Relaxed surfaces of Ba4Cs2Ag20Au3 (R3m)

Miller indices refer to the conventional cell with roughly a = 5.7 Å, c = 74.0 Å. A slab's termination, or an adsorbate's site, needn't be the most stable one. Unless it was free, the lattice is the bulk crystal's, which may come from another functional.

A (11-26) slab (80 Ag, 12 Au, 16 Ba and 8 Cs atoms), relaxed in r2SCAN+rVV10 with the first 48 atoms held:
116
Lattice="9.9443 0 0 3.3148 25.2857 0 0 0 28.6075" pbc="T T F"
Ag 5.801 24.304 12.03
Ag 10.773 24.305 12.03
Ag 1.657 6.033 12.192
Ag 8.287 6.037 12.193
Ba 4.972 6.298 12.254
Ag 8.288 19.495 12.383
Au 9.946 8.304 12.721
Ag 5.801 14.699 12.738
Ag 10.773 14.699 12.739
Ag 6.63 21.736 12.905
Ag 9.944 21.737 12.906
Ba 3.315 21.752 12.909
Ag 2.487 3.501 13.076
Ag 7.459 3.502 13.075
Cs 4.972 10.417 13.214
Ag 8.287 23.979 13.428
Cs 8.287 12.088 13.604
Ag 5.8 19.169 13.781
Ag 10.773 19.169 13.78
Ag 3.315 0.935 13.951
Ag 6.63 0.936 13.951
Ba 9.944 0.946 13.954
Au 2.485 7.979 14.118
Au 7.457 7.978 14.121
Ag 3.314 14.373 14.136
Ag 4.971 3.176 14.473
Ba 8.287 16.532 14.64
Ag 4.972 16.612 14.658
Ag 11.602 16.615 14.659
Ag 5.801 23.653 14.826
Ag 10.773 23.653 14.826
Ag 3.315 5.385 14.989
Ag 6.63 5.381 14.988
Ba 9.944 5.646 15.049
Ag 3.316 18.843 15.179
Au 4.974 7.652 15.517
Ag 5.801 14.047 15.535
Ag 10.773 14.047 15.533
Ag 4.972 21.085 15.701
Ba 8.287 21.1 15.705
Ag 11.602 21.084 15.701
Ag 2.487 2.85 15.87
Ag 7.459 2.849 15.872
Cs 9.944 9.765 16.01
Ag 3.315 23.327 16.224
Cs 3.315 11.436 16.399
Ag 5.8 18.517 16.576
Ag 10.773 18.517 16.577
Ag 5.915 20.388 8.359
Au 1.813 9.236 8.798
Ag 3.288 15.671 8.85
Ba 8.24 17.743 8.881
Ag 4.874 17.891 9.094
Ag 4.935 4.583 9.232
Cs 8.647 11.37 9.243
Ag 11.666 17.905 9.208
Ag 6.572 6.738 9.437
Ag 3.302 6.779 9.393
Ba 9.898 6.831 9.36
Ag 10.714 24.897 9.366
Ag 3.308 20.133 9.661
Ba 8.3 22.361 9.913
Ag 10.759 15.346 10.021
Ag 5.772 15.369 10.025
Cs 3.193 12.259 10.113
Ag 4.881 22.39 10.14
Ag 11.718 22.377 10.115
Ag 2.5 4.188 10.331
Ag 7.393 4.179 10.333
Au 4.971 8.848 10.256
Ag 3.34 24.63 10.702
Ba 4.961 1.562 10.938
Ag 10.725 19.865 10.934
Ag 5.808 19.806 11.012
Ag 8.388 1.626 11.066
Ag 1.552 1.598 11.156
Au 7.534 8.606 11.305
Ag 8.279 15.031 11.293
Au 2.449 8.627 11.407
Ag 9.936 3.868 11.638
Ag 9.899 17.298 11.824
Ba 3.315 17.116 11.866
Ag 6.676 17.275 11.857
Ba 4.971 0.357 16.705
Ag 1.604 0.274 16.761
Ag 8.337 0.251 16.778
Ag 8.234 13.701 16.812
Au 2.507 7.22 16.917
Au 7.348 7.216 16.98
Ag 9.949 2.521 17.265
Ag 6.724 15.999 17.452
Ba 3.265 15.804 17.641
Ag 9.795 15.903 17.554
Ag 5.807 23.026 17.584
Ag 10.809 22.976 17.682
Ag 1.579 4.723 17.903
Ag 8.378 4.708 17.896
Ag 8.268 18.221 17.919
Ba 4.998 4.873 17.974
Au 9.898 7.006 17.959
Ag 10.582 13.222 18.156
Ag 5.801 13.479 18.222
Au 4.88 8.104 18.276
Ag 6.727 20.463 18.453
Ag 9.829 20.464 18.486
Ag 2.505 2.175 18.618
Ag 7.458 2.17 18.608
Ba 3.313 20.424 18.682
Ag 8.3 22.737 18.954
Cs 7.432 10.353 19.159
Ag 10.848 17.912 19.221
Ag 9.794 25.025 19.402
Ag 6.804 25.039 19.502
Ba 3.359 25.059 19.706
Ag 5.704 22.502 20.232
Cs 2.156 7.851 20.505

A (1 1 -2 12) slab (80 Ag, 12 Au, 16 Ba and 8 Cs atoms), relaxed in r2SCAN+rVV10 with the first 45 atoms held:
116
Lattice="9.9443 0 0 3.3148 27.1708 0 0 0 26.4784" pbc="T T F"
Ag 9.943 2.955 11.451
Ag 5.8 19.962 11.463
Ag 10.773 19.962 11.462
Cs 9.944 10.3 11.708
Ba 8.287 17.205 11.76
Ag 4.972 17.279 11.795
Ag 11.602 17.282 11.796
Au 2.485 7.727 12.094
Au 7.457 7.729 12.091
Ag 5.801 14.588 12.125
Ag 10.773 14.589 12.124
Ag 8.287 24.741 12.107
Ag 1.657 5.007 12.408
Ag 8.287 5.012 12.41
Cs 3.315 11.856 12.434
Ba 4.972 5.255 12.523
Ag 2.487 2.348 12.752
Ag 7.459 2.349 12.751
Ag 3.316 19.355 12.763
Ba 3.315 26.838 13.085
Ag 6.63 26.828 13.08
Ag 9.944 26.829 13.081
Au 9.946 7.122 13.393
Ag 8.286 13.982 13.425
Ag 5.801 24.135 13.408
Ag 10.773 24.135 13.408
Ag 4.972 21.442 13.736
Ag 11.602 21.441 13.736
Ba 8.287 21.456 13.743
Ag 4.971 1.742 14.052
Ag 5.8 18.749 14.063
Ag 10.773 18.748 14.065
Cs 4.972 9.087 14.31
Ba 3.315 15.992 14.362
Ag 6.63 16.069 14.398
Ag 9.944 16.066 14.397
Au 2.485 6.516 14.693
Au 7.457 6.514 14.696
Ag 5.801 13.376 14.725
Ag 10.773 13.375 14.727
Ag 3.315 23.528 14.709
Ag 3.315 3.799 15.011
Ag 6.63 3.794 15.009
Cs 8.287 10.643 15.035
Ba 9.944 4.041 15.125
Cs 4.895 8.184 7.076
Ba 8.283 23.783 8.26
Ag 5.851 26.356 8.311
Ag 10.718 26.354 8.311
Ag 8.274 16.379 8.519
Ag 4.794 23.733 8.525
Ag 11.77 23.731 8.532
Au 9.879 9.301 8.62
Ag 5.771 21.206 8.937
Ag 10.798 21.199 8.935
Ba 3.309 18.53 9.001
Ag 6.701 18.547 9.14
Ag 9.868 18.533 9.147
Ag 4.964 4.105 9.195
Cs 7.767 12.696 9.219
Au 2.417 8.797 9.521
Au 7.396 8.86 9.537
Ag 3.312 25.884 9.527
Ag 5.81 15.893 9.609
Ag 10.715 15.852 9.628
Ba 9.918 6.384 9.737
Ag 3.324 6.169 9.824
Ag 6.58 6.189 9.816
Ag 8.287 20.6 10.146
Ba 4.969 0.844 10.222
Ag 2.506 3.531 10.21
Ag 7.421 3.542 10.213
Ag 1.538 0.888 10.371
Ag 8.399 0.894 10.369
Au 4.939 8.305 10.768
Ag 3.31 15.257 10.812
Ag 5.774 25.339 10.831
Ag 10.797 25.343 10.833
Ag 6.688 22.686 11.114
Ag 9.886 22.688 11.11
Ba 3.315 22.612 11.169
Ag 2.478 1.171 15.359
Ag 7.474 1.17 15.357
Ag 8.288 18.077 15.414
Ba 8.289 25.684 15.631
Ag 4.928 25.601 15.696
Ag 11.65 25.6 15.699
Au 4.978 5.907 15.864
Ag 3.31 12.784 15.919
Ag 5.749 22.891 16.075
Ag 10.826 22.889 16.074
Ag 6.75 20.228 16.352
Ag 9.824 20.227 16.351
Ba 3.316 20.221 16.491
Ag 5.776 17.52 16.614
Ag 10.803 17.524 16.612
Ag 9.949 0.564 16.654
Ag 4.904 14.816 17.003
Ag 11.668 14.831 17.008
Ba 8.283 14.68 17.112
Ag 5.697 12.067 17.154
Ag 10.842 12.137 17.175
Ag 8.289 22.401 17.198
Au 2.687 5.092 17.328
Au 7.349 5.125 17.283
Cs 10.116 7.571 17.446
Ag 3.319 16.964 17.638
Ag 1.502 2.635 17.735
Ag 8.465 2.641 17.739
Ba 4.993 2.723 17.849
Ag 5.834 27.137 17.875
Ag 10.755 27.141 17.877
Ag 6.795 24.557 18.154
Ag 9.788 24.56 18.153
Ba 3.319 24.743 18.463
Cs 5.079 7.951 18.631
